Relaxed surfaces of TiPd2 (I4/mmm)

Miller indices refer to the conventional cell with roughly a = 3.2 Å, c = 8.5 Å. A slab's termination, or an adsorbate's site, needn't be the most stable one. Unless it was free, the lattice is the bulk crystal's, which may come from another functional.

A (001) slab (4 Pd and 2 Ti atoms), relaxed in r2SCAN:
6
Lattice="3.2439 0 0 0 3.2439 0 0 0 21.7674" pbc="T T F"
Pd 0 0 7.362
Ti 1.622 1.622 8.793
Pd 0 0 10.109
Pd 1.622 1.622 11.659
Ti 0 0 12.974
Pd 1.622 1.622 14.405

A (001) slab with O added as an adsorbate (1 O, 16 Pd and 8 Ti atoms), relaxed in r2SCAN with the first 12 atoms held:
25
Lattice="6.4878 0 0 0 6.4878 0 0 0 21.7674" pbc="T T F"
Pd 0 0 6.112
Pd 3.244 0 6.112
Pd 0 3.244 6.112
Pd 3.244 3.244 6.112
Ti 1.622 1.622 7.543
Ti 4.866 1.622 7.543
Ti 1.622 4.866 7.543
Ti 4.866 4.866 7.543
Pd 0 0 8.859
Pd 3.244 0 8.859
Pd 0 3.244 8.859
Pd 3.244 3.244 8.859
Pd 1.563 1.622 10.442
Pd 4.925 1.622 10.442
Pd 1.621 4.866 10.414
Pd 4.867 4.866 10.414
Ti 3.244 0.015 11.652
Ti 3.244 3.229 11.652
Ti 0 3.326 11.913
Ti 0 6.405 11.913
O 0 4.866 13.066
Pd 1.756 1.622 13.161
Pd 4.732 1.622 13.161
Pd 2.019 4.866 13.273
Pd 4.469 4.866 13.273

A (001) slab with O added as an adsorbate (1 O, 16 Pd and 8 Ti atoms), relaxed in r2SCAN with the first 12 atoms held:
25
Lattice="6.4878 0 0 0 6.4878 0 0 0 21.7674" pbc="T T F"
Pd 0 0 6.112
Pd 3.244 0 6.112
Pd 0 3.244 6.112
Pd 3.244 3.244 6.112
Ti 1.622 1.622 7.543
Ti 4.866 1.622 7.543
Ti 1.622 4.866 7.543
Ti 4.866 4.866 7.543
Pd 0 0 8.859
Pd 3.244 0 8.859
Pd 0 3.244 8.859
Pd 3.244 3.244 8.859
Pd 1.59 1.591 10.443
Pd 4.897 1.591 10.443
Pd 1.59 4.898 10.443
Pd 4.897 4.898 10.443
Ti 3.244 0.001 11.719
Ti 0 3.244 11.719
Ti 3.244 3.245 11.665
Ti 0 0.001 12.133
Pd 1.758 1.758 13.169
Pd 4.73 1.758 13.169
Pd 1.757 4.731 13.169
Pd 4.73 4.731 13.169
O 0 0.004 13.854

A (001) slab (16 Pd and 8 Ti atoms), relaxed in r2SCAN with the first 12 atoms held:
24
Lattice="6.4878 0 0 0 6.4878 0 0 0 21.7674" pbc="T T F"
Pd 0 0 6.112
Pd 3.244 0 6.112
Pd 0 3.244 6.112
Pd 3.244 3.244 6.112
Ti 1.622 1.622 7.543
Ti 4.866 1.622 7.543
Ti 1.622 4.866 7.543
Ti 4.866 4.866 7.543
Pd 0 0 8.859
Pd 3.244 0 8.859
Pd 0 3.244 8.859
Pd 3.244 3.244 8.859
Pd 1.623 1.622 10.412
Pd 4.865 1.622 10.412
Pd 1.624 4.866 10.411
Pd 4.864 4.866 10.411
Ti 0 0 11.727
Ti 3.244 0 11.728
Ti 0 3.243 11.727
Ti 3.244 3.244 11.728
Pd 1.618 1.622 13.158
Pd 4.87 1.622 13.158
Pd 1.629 4.866 13.158
Pd 4.859 4.866 13.158

A (001) slab with CO added as an adsorbate (1 C, 1 O, 16 Pd and 8 Ti atoms), relaxed in r2SCAN with the first 12 atoms held:
26
Lattice="6.4878 0 0 0 6.4878 0 0 0 21.7674" pbc="T T F"
Pd 0 0 6.112
Pd 3.244 0 6.112
Pd 0 3.244 6.112
Pd 3.244 3.244 6.112
Ti 1.622 1.622 7.543
Ti 4.866 1.622 7.543
Ti 1.622 4.866 7.543
Ti 4.866 4.866 7.543
Pd 0 0 8.859
Pd 3.244 0 8.859
Pd 0 3.244 8.859
Pd 3.244 3.244 8.859
Pd 1.597 1.597 10.431
Pd 4.89 1.597 10.429
Pd 1.597 4.89 10.43
Pd 4.89 4.89 10.428
Ti 3.244 3.244 11.617
Ti 3.244 0 11.74
Ti -0.001 3.244 11.739
Ti 6.487 -0.001 11.903
Pd 1.739 1.743 13.173
Pd 4.744 1.738 13.171
Pd 1.739 4.743 13.173
Pd 4.746 4.749 13.17
C 0.029 0.008 13.989
O 0.039 0.011 15.162

A (001) slab with CO added as an adsorbate (1 C, 1 O, 16 Pd and 8 Ti atoms), relaxed in r2SCAN with the first 12 atoms held:
26
Lattice="6.4878 0 0 0 6.4878 0 0 0 21.7674" pbc="T T F"
Pd 0 0 6.112
Pd 3.244 0 6.112
Pd 0 3.244 6.112
Pd 3.244 3.244 6.112
Ti 1.622 1.622 7.543
Ti 4.866 1.622 7.543
Ti 1.622 4.866 7.543
Ti 4.866 4.866 7.543
Pd 0 0 8.859
Pd 3.244 0 8.859
Pd 0 3.244 8.859
Pd 3.244 3.244 8.859
Pd 4.866 1.649 10.404
Pd 4.866 4.839 10.404
Pd 1.622 1.632 10.454
Pd 1.622 4.856 10.454
Ti 3.271 0 11.692
Ti 6.462 0 11.692
Ti 0.009 3.244 11.767
Ti 3.235 3.244 11.767
Pd 1.624 1.389 13.216
Pd 4.866 1.616 13.154
Pd 4.866 4.872 13.154
Pd 1.624 5.099 13.216
C 1.64 0 14.771
O 1.653 0 15.926
